Relaxed surfaces of Gd2Zr2O7 (Fd-3m)

Miller indices refer to the conventional cell with roughly a = 10.6 Å. A slab's termination, or an adsorbate's site, needn't be the most stable one. Unless it was free, the lattice is the bulk crystal's, which may come from another functional.

A (111) slab with Zr4O7 beyond the crystal's formula (18 Gd, 70 O and 22 Zr atoms, net moment 14 μB), relaxed in r2SCAN:
110
Lattice="7.4758 0 0 0 12.9484 0 0 0 31.712" pbc="T T F"
O 5.616 3.241 8.899
O 3.453 0.177 9.13
O 1.073 10.174 9.136
O 1.84 2.67 9.219
O 7.204 6.621 9.219
O 0.201 0.126 9.283
O 4.325 6.761 9.269
O 5.701 9.454 9.398
Zr 1.86 11.937 9.714
Zr 7.343 2.206 9.771
Zr 3.82 2.268 9.75
Zr 5.642 5.248 9.807
Zr 0.032 8.556 9.803
Gd 5.412 11.968 9.779
Gd 1.829 5.43 9.885
Zr 3.842 8.625 9.952
O 1.964 7.735 10.311
O 3.788 4.297 10.39
O 7.44 4.251 10.44
O 3.544 10.703 10.363
O 5.537 1.188 10.459
O 3.431 2.008 11.735
O 1.645 12.13 11.697
O 0.21 1.976 11.767
O 5.635 5.665 11.808
O 7.274 8.639 11.798
O 4.071 8.494 11.877
O 5.685 11.796 11.99
O 1.876 5.432 12.078
Zr 1.851 1.084 12.744
Gd 5.621 1.048 12.781
Gd 0.016 4.3 12.81
Gd 3.736 4.329 12.781
Gd 1.899 7.564 12.869
Gd 3.794 10.776 12.851
Zr 5.67 7.507 12.966
Gd 7.459 10.814 13.051
O 5.587 3.188 13.505
O 1.918 9.763 13.607
O 3.42 0.099 13.729
O 3.995 6.605 13.737
O 7.338 6.61 13.7
O 0.298 0.167 13.8
O 1.844 2.875 13.764
O 5.624 9.425 13.785
O 0.161 4.437 15.219
O 3.52 4.451 15.215
O 1.889 7.343 15.247
O 5.598 0.739 15.316
O 7.183 10.945 15.337
O 4.086 10.952 15.368
Gd 5.548 3.257 15.796
Zr 1.852 3.376 15.825
Zr 0 0 15.856
Zr 3.738 0 15.856
Zr 0 6.474 15.856
Zr 3.738 6.474 15.856
Zr 5.623 9.572 15.887
Gd 1.928 9.691 15.916
O 3.39 1.997 16.344
O 0.293 2.004 16.375
O 1.877 12.21 16.396
O 5.587 5.605 16.465
O 3.956 8.497 16.497
O 7.315 8.511 16.493
O 1.852 3.523 17.927
O 5.632 10.073 17.948
O 7.178 12.781 17.912
O 0.138 6.339 18.012
O 3.48 6.344 17.975
O 4.055 12.849 17.984
O 5.557 3.186 18.105
O 1.888 9.761 18.207
Gd 0.017 2.135 18.661
Zr 1.806 5.442 18.746
Gd 5.577 5.385 18.843
Gd 3.681 2.173 18.861
Gd 3.739 8.619 18.931
Gd 7.46 8.649 18.902
Gd 1.855 11.9 18.932
Zr 5.625 11.864 18.968
O 5.6 7.517 19.634
O 1.791 1.152 19.722
O 3.405 4.455 19.835
O 0.202 4.309 19.914
O 1.841 7.283 19.904
O 7.266 10.972 19.945
O 5.83 0.818 20.015
O 4.044 10.941 19.977
O 3.932 2.245 21.349
O 0.036 8.698 21.272
O 3.687 8.651 21.322
O 1.938 11.76 21.253
O 5.512 5.213 21.401
Zr 3.634 4.323 21.76
Gd 5.647 7.519 21.827
Gd 2.064 0.98 21.933
Zr 7.443 4.393 21.909
Zr 1.834 7.701 21.905
Zr 0.133 10.742 21.941
Zr 5.615 1.011 21.998
Zr 3.655 10.68 21.962
O 1.775 3.494 22.314
O 3.151 6.187 22.443
O 7.275 12.823 22.429
O 0.271 6.328 22.493
O 5.636 10.278 22.493
O 6.403 2.774 22.576
O 4.023 12.772 22.582
O 1.86 9.708 22.813

A (111) slab with GdZr3O8 beyond the crystal's formula (9 Gd, 36 O and 11 Zr atoms, net moment 6 μB), relaxed in r2SCAN:
56
Lattice="7.4758 0 0 -3.7379 6.4742 0 0 0 31.712" pbc="T T F"
O 1.871 3.236 8.935
O 7.105 0.214 9.259
O 4.162 0.25 9.256
O 5.602 2.745 9.256
Zr 0.113 2.206 9.78
Zr 3.624 2.224 9.797
Zr 1.884 5.273 9.78
Gd -1.904 5.416 9.918
O 0.026 4.301 10.418
O 1.878 1.136 10.456
O 3.693 4.28 10.456
O -0.22 2.038 11.783
O 3.956 2.032 11.803
O 1.862 5.646 11.783
O -1.875 5.399 12.166
Zr 5.607 1.079 12.735
Gd 1.876 1.075 12.842
Gd -0.005 4.319 12.821
Gd 3.745 4.312 12.842
O 1.864 3.24 13.594
O 4.061 0.185 13.791
O 7.151 0.187 13.791
O 5.609 2.865 13.791
O 1.869 0.75 15.317
O -0.288 4.482 15.318
O 4.023 4.481 15.317
Zr 0 0 15.856
Zr 3.738 0 15.856
Zr -1.869 3.237 15.856
Gd 1.869 3.237 15.856
O -0.285 1.993 16.395
O 4.026 1.992 16.394
O 1.869 5.724 16.395
O -1.871 3.61 17.921
O -3.413 6.287 17.921
O -0.324 6.29 17.921
O 1.874 3.234 18.118
Gd -0.007 2.163 18.87
Gd 3.743 2.155 18.891
Gd 1.862 5.399 18.87
Zr -1.869 5.395 18.977
O 5.613 1.076 19.546
O 1.875 0.828 19.929
O -0.218 4.442 19.909
O 3.958 4.436 19.929
O 0.045 2.194 21.256
O 3.712 2.173 21.294
O 1.86 5.338 21.256
Gd 5.642 1.059 21.794
Zr 1.854 1.201 21.932
Zr 0.114 4.25 21.915
Zr 3.625 4.268 21.932
O -1.864 3.729 22.456
O -0.424 6.224 22.456
O -3.367 6.26 22.453
O 1.867 3.238 22.777

A (111) slab with Gd2O3 beyond the crystal's formula (20 Gd, 66 O and 18 Zr atoms, net moment 28 μB), relaxed in r2SCAN:
104
Lattice="7.4758 0 0 0 12.9484 0 0 0 29.5676" pbc="T T F"
O 3.591 10.647 7.741
O 3.799 4.361 7.832
O 1.886 7.728 7.787
O 5.567 7.688 8.048
O 7.252 3.086 8.078
Zr 2.098 9.577 8.565
Gd 1.921 3.365 8.749
Zr 5.413 3.434 8.705
Gd 3.758 6.507 8.715
Gd 7.465 6.827 8.837
Gd 5.431 9.679 8.957
Gd 3.597 12.636 8.976
O 3.871 1.997 9.137
O 5.732 5.283 9.434
O 1.745 5.4 9.498
O 0.248 9.015 9.58
O 5.448 11.838 9.588
O 1.9 11.346 9.728
O 3.437 8.798 9.752
O 5.69 3.107 10.773
O 1.788 2.811 10.964
O 4.063 6.606 11.134
O 3.402 0.202 11.197
O 7.125 6.715 11.162
O 5.587 9.31 11.254
O 0.328 0.309 11.366
Zr 3.856 2.185 11.633
Zr 5.627 5.233 11.623
Zr 0.011 8.678 11.74
Zr 1.824 11.885 11.729
Zr 7.372 2.234 11.837
Gd 1.85 5.432 11.765
Zr 3.746 8.581 11.843
Gd 5.782 11.969 11.77
O 3.84 4.204 12.259
O 1.857 7.825 12.273
O 3.38 10.573 12.277
O 0.225 10.675 12.255
O 5.57 1.233 12.433
O 7.379 4.284 12.422
O 3.377 1.986 13.643
O 5.512 5.796 13.646
O 0.231 2.002 13.818
O 7.163 8.511 13.767
O 1.851 12.172 13.835
O 3.986 8.494 13.871
O 1.904 5.437 14.07
O 5.607 11.824 14.098
Gd 3.774 4.354 14.683
Gd 3.654 10.806 14.712
Zr 1.869 1.079 14.784
Gd 5.607 1.079 14.784
Gd 1.869 7.553 14.784
Zr 5.607 7.553 14.784
Gd 0.084 4.3 14.856
Gd 7.439 10.753 14.884
O 5.607 3.282 15.47
O 1.833 9.669 15.498
O 3.507 0.156 15.75
O 1.887 2.935 15.733
O 7.228 6.613 15.697
O 4.05 6.596 15.8
O 0.361 0.172 15.925
O 5.702 9.31 15.921
O 5.643 0.925 17.134
O 3.834 10.822 17.146
O 3.513 4.432 17.312
O 0.358 4.534 17.291
O 1.881 7.281 17.295
O 7.373 10.902 17.309
Zr 7.468 6.525 17.725
Zr 3.841 12.873 17.73
Gd 5.432 3.138 17.798
Zr 1.914 3.222 17.838
Zr 3.727 6.428 17.827
Gd 1.887 9.674 17.803
Zr 5.587 9.873 17.944
Zr 7.357 12.922 17.935
O 3.41 1.849 18.202
O 5.627 5.797 18.314
O 0.335 1.956 18.371
O 4.089 8.391 18.406
O 7.15 8.5 18.433
O 1.949 12.295 18.603
O 5.524 11.999 18.794
O 1.838 3.761 19.84
O 0.301 6.308 19.816
O 5.766 3.268 19.98
O 3.49 6.092 19.988
O 1.992 9.707 20.07
O 5.482 9.823 20.134
O 7.342 0.162 20.43
Gd 0.141 2.47 20.592
Gd 5.783 5.427 20.611
Gd 3.749 8.28 20.73
Gd 1.817 11.742 20.818
Gd 7.456 8.6 20.853
Zr 5.801 11.673 20.863
Zr 1.639 5.529 21.002
O 5.647 7.419 21.52
O 3.962 12.021 21.49
O 7.415 10.746 21.736
O 0.147 4.46 21.827
O 1.852 7.379 21.781

A (111) slab with Gd4O7 beyond the crystal's formula (22 Gd, 70 O and 18 Zr atoms, net moment 12 μB), relaxed in r2SCAN:
110
Lattice="7.4758 0 0 0 12.9484 0 0 0 29.5676" pbc="T T F"
O 1.854 7.8 7.691
O 0.083 10.721 7.785
O 3.631 10.75 7.792
O 5.641 1.068 7.895
O 4.083 4.265 8.222
O 7.103 4.372 8.162
O 5.577 7.543 8.166
Zr 1.849 9.779 8.368
Zr 5.719 2.95 8.652
Gd 0.076 6.686 8.689
Gd 5.607 9.678 8.743
Gd 3.597 6.754 8.751
Gd 3.83 12.772 8.824
Gd 1.755 3.45 8.95
Gd 7.379 12.746 8.871
O 3.647 2.193 9.317
O 0.066 2.054 9.452
O 1.855 5.511 9.587
O 1.861 11.638 9.607
O 0.4 8.862 9.692
O 3.314 8.863 9.7
O 5.585 11.81 9.654
O 5.605 3.344 10.745
O 4.185 6.6 11.049
O 7.04 6.567 11.045
O 3.425 0.267 11.155
O 1.849 2.998 11.188
O 5.611 9.303 11.17
O 0.235 0.163 11.267
Zr 7.34 2.232 11.682
Zr 3.837 2.279 11.665
Zr 0.01 8.582 11.675
Zr 3.738 8.603 11.689
Zr 1.878 11.89 11.699
Zr 5.604 5.25 11.831
Gd 1.841 5.386 11.84
Gd 5.659 11.851 11.868
O 1.873 7.753 12.244
O 0.298 10.599 12.223
O 3.48 10.639 12.211
O 5.578 1.274 12.35
O 3.835 4.269 12.443
O 7.349 4.235 12.467
O 0.275 1.937 13.724
O 3.421 1.983 13.696
O 5.596 5.723 13.772
O 7.193 8.448 13.765
O 4.026 8.473 13.767
O 1.883 12.174 13.79
O 1.856 5.426 14.131
O 5.624 11.843 14.109
Gd 3.703 10.791 14.738
Zr 1.869 1.079 14.784
Gd 5.607 1.079 14.784
Gd 0.035 4.316 14.83
Gd 3.681 4.322 14.811
Gd 1.869 7.553 14.784
Zr 5.607 7.553 14.784
Gd 0.057 10.785 14.757
O 1.882 9.68 15.437
O 5.59 3.263 15.459
O 3.463 0.221 15.843
O 1.855 2.933 15.777
O 7.187 6.633 15.801
O 4.021 6.658 15.803
O 5.617 9.383 15.795
O 0.317 0.175 15.872
O 7.379 10.838 17.125
O 3.864 10.871 17.101
O 5.635 0.884 17.218
O 3.44 4.507 17.345
O 1.865 7.353 17.324
O 0.258 4.468 17.356
Gd 5.554 3.256 17.699
Gd 1.896 9.721 17.728
Zr 5.61 9.856 17.737
Zr 1.86 3.216 17.869
Zr 0 6.504 17.878
Zr 3.728 6.524 17.893
Zr 7.377 12.828 17.903
Zr 3.873 12.874 17.886
O 3.503 1.995 18.3
O 0.313 1.891 18.413
O 5.603 5.803 18.398
O 1.889 12.109 18.379
O 4.173 8.539 18.523
O 7.029 8.507 18.518
O 5.608 11.762 18.823
O 5.629 3.296 19.914
O 0.424 6.243 19.868
O 3.338 6.245 19.875
O 1.877 3.468 19.961
O 1.883 9.596 19.981
O 3.672 0.104 20.115
O 0.09 12.913 20.251
Gd 1.983 11.656 20.618
Gd 7.384 2.335 20.744
Gd 3.835 2.36 20.697
Gd 5.606 5.428 20.825
Gd 0.141 8.352 20.817
Gd 3.662 8.421 20.879
Zr 5.495 12.156 20.916
Zr 1.889 5.327 21.2
O 7.131 10.842 21.346
O 5.637 7.564 21.402
O 4.111 10.734 21.405
O 5.573 1.09 21.673
O 0.107 4.357 21.775
O 3.655 4.385 21.783
O 1.884 7.307 21.877

A (111) slab with Gd4O5 beyond the crystal's formula (22 Gd, 68 O and 18 Zr atoms, net moment 16 μB), relaxed in r2SCAN:
108
Lattice="7.4758 0 0 0 12.9484 0 0 0 29.5676" pbc="T T F"
O 5.639 7.75 7.744
O 3.893 10.733 7.787
O 7.362 10.723 7.822
O 3.713 4.317 7.965
O 5.62 1.011 8.153
O 1.929 7.644 8.159
Zr 5.617 9.707 8.365
Zr 2.068 3.407 8.724
Gd 3.852 6.6 8.682
Gd 1.945 9.784 8.703
Gd 5.46 3.115 8.844
Gd 7.459 6.831 8.883
Gd 3.944 12.718 8.904
Gd 7.316 12.737 8.877
O 5.79 5.372 9.514
O 3.374 2.124 9.564
O 0.42 2.38 9.559
O 1.556 5.088 9.571
O 1.889 11.995 9.552
O 4.147 8.866 9.702
O 7.062 8.878 9.757
O 5.621 11.44 9.76
O 5.575 2.825 11.118
O 3.451 6.605 11.076
O 7.138 0.183 11.21
O 1.872 9.422 11.171
O 4.061 0.139 11.281
O 0.374 6.75 11.264
Zr 0.027 2.182 11.651
Zr 1.853 5.39 11.686
Gd 5.613 5.408 11.707
Zr 3.745 8.619 11.66
Zr 7.46 8.703 11.744
Zr 3.698 2.129 11.758
Zr 5.612 11.826 11.82
Gd 1.883 11.87 11.781
O 0.23 4.187 12.198
O 3.464 4.15 12.178
O 1.853 1.38 12.257
O 5.603 7.841 12.266
O 4.018 10.599 12.322
O 7.268 10.686 12.366
O 7.157 2.055 13.735
O 1.871 5.692 13.748
O 4.034 2.034 13.772
O 3.449 8.382 13.76
O 0.229 8.451 13.832
O 5.584 12.184 13.853
O 5.6 5.379 14.03
O 1.889 11.891 14.066
Gd 5.589 7.564 14.706
Zr 5.632 1.105 14.801
Gd 0 4.316 14.784
Gd 3.738 4.316 14.784
Zr 1.844 7.527 14.766
Gd 0 10.79 14.784
Gd 3.738 10.79 14.784
Gd 1.887 1.069 14.861
O 1.875 3.254 15.537
O 5.587 9.69 15.502
O 7.246 0.181 15.736
O 1.892 9.397 15.715
O 4.026 0.251 15.808
O 5.605 2.94 15.82
O 0.319 6.578 15.833
O 3.442 6.599 15.796
O 0.208 10.894 17.202
O 3.457 10.982 17.246
O 1.872 0.792 17.301
O 5.623 7.252 17.311
O 7.245 4.445 17.37
O 4.012 4.482 17.389
Zr 1.864 9.754 17.747
Zr 3.777 6.503 17.81
Gd 5.593 9.711 17.787
Zr 0.015 12.877 17.824
Zr 3.731 0.013 17.908
Gd 1.863 3.224 17.861
Zr 5.623 3.242 17.881
Zr 7.449 6.451 17.917
O 7.101 1.882 18.304
O 3.415 8.493 18.286
O 0.338 8.45 18.357
O 5.604 12.159 18.397
O 4.025 2.027 18.492
O 1.901 5.807 18.45
O 1.855 10.141 19.808
O 0.413 12.703 19.811
O 3.329 12.715 19.866
O 5.92 3.544 19.997
O 7.056 6.253 20.008
O 4.102 6.509 20.003
O 5.586 9.586 20.015
O 1.685 3.26 20.054
Gd 0.017 1.801 20.685
Gd 2.016 5.517 20.724
Gd 0.16 8.844 20.69
Gd 3.532 8.862 20.664
Zr 5.407 5.225 20.844
Gd 3.624 2.032 20.885
Gd 5.531 11.796 20.865
Zr 1.859 11.874 21.203
O 5.546 0.988 21.409
O 1.856 7.621 21.415
O 3.763 4.315 21.603
O 0.114 10.858 21.746
O 1.837 0.882 21.824
O 3.583 10.848 21.78

A (111) slab with Gd3ZrO6 beyond the crystal's formula (11 Gd, 34 O and 9 Zr atoms, net moment 8 μB), relaxed in r2SCAN:
54
Lattice="7.4758 0 0 -3.7379 6.4742 0 0 0 29.5676" pbc="T T F"
O 1.915 1.207 7.845
O 3.65 4.213 7.845
O 5.616 1.074 8.181
Zr 2.055 3.13 8.521
Gd -3.704 6.455 8.675
Gd 3.74 0.14 8.896
Gd 5.487 3.165 8.896
O 0.298 2.543 9.614
O 1.685 4.944 9.614
O -1.78 5.344 9.563
O 3.421 2.341 9.759
O 7.189 0.165 11.057
O 4.061 0.217 11.243
O 5.58 2.849 11.243
Zr 0.02 2.177 11.648
Zr 1.863 5.368 11.648
Zr 3.713 2.172 11.848
Gd -1.869 5.395 11.762
O 0.268 4.161 12.243
O 1.853 1.36 12.282
O 3.487 4.189 12.282
O -0.313 2.004 13.742
O 1.846 5.743 13.742
O 3.97 2.024 13.863
O -1.86 5.39 14.057
Gd 1.869 1.079 14.784
Zr 5.607 1.079 14.784
Gd 0 4.316 14.784
Gd 3.738 4.316 14.784
O 1.86 3.242 15.511
O 7.244 0.134 15.705
O 4.051 0.154 15.825
O 5.63 2.889 15.825
O 1.885 0.798 17.286
O 3.989 4.443 17.286
O -0.268 4.471 17.324
Zr -3.713 6.46 17.72
Gd 1.869 3.237 17.805
Zr -1.863 3.264 17.92
Zr -0.02 6.455 17.92
O -0.323 1.941 18.324
O 1.895 5.784 18.324
O 4.024 1.993 18.511
O -3.421 6.291 19.808
O 1.78 3.288 20.004
O -1.685 3.688 19.954
O -0.298 6.089 19.954
Gd -0.002 2.018 20.672
Gd 1.989 5.467 20.672
Gd 3.704 2.178 20.892
Zr -2.055 5.503 21.046
O 5.598 1.084 21.387
O 1.823 0.951 21.723
O 3.826 4.419 21.723
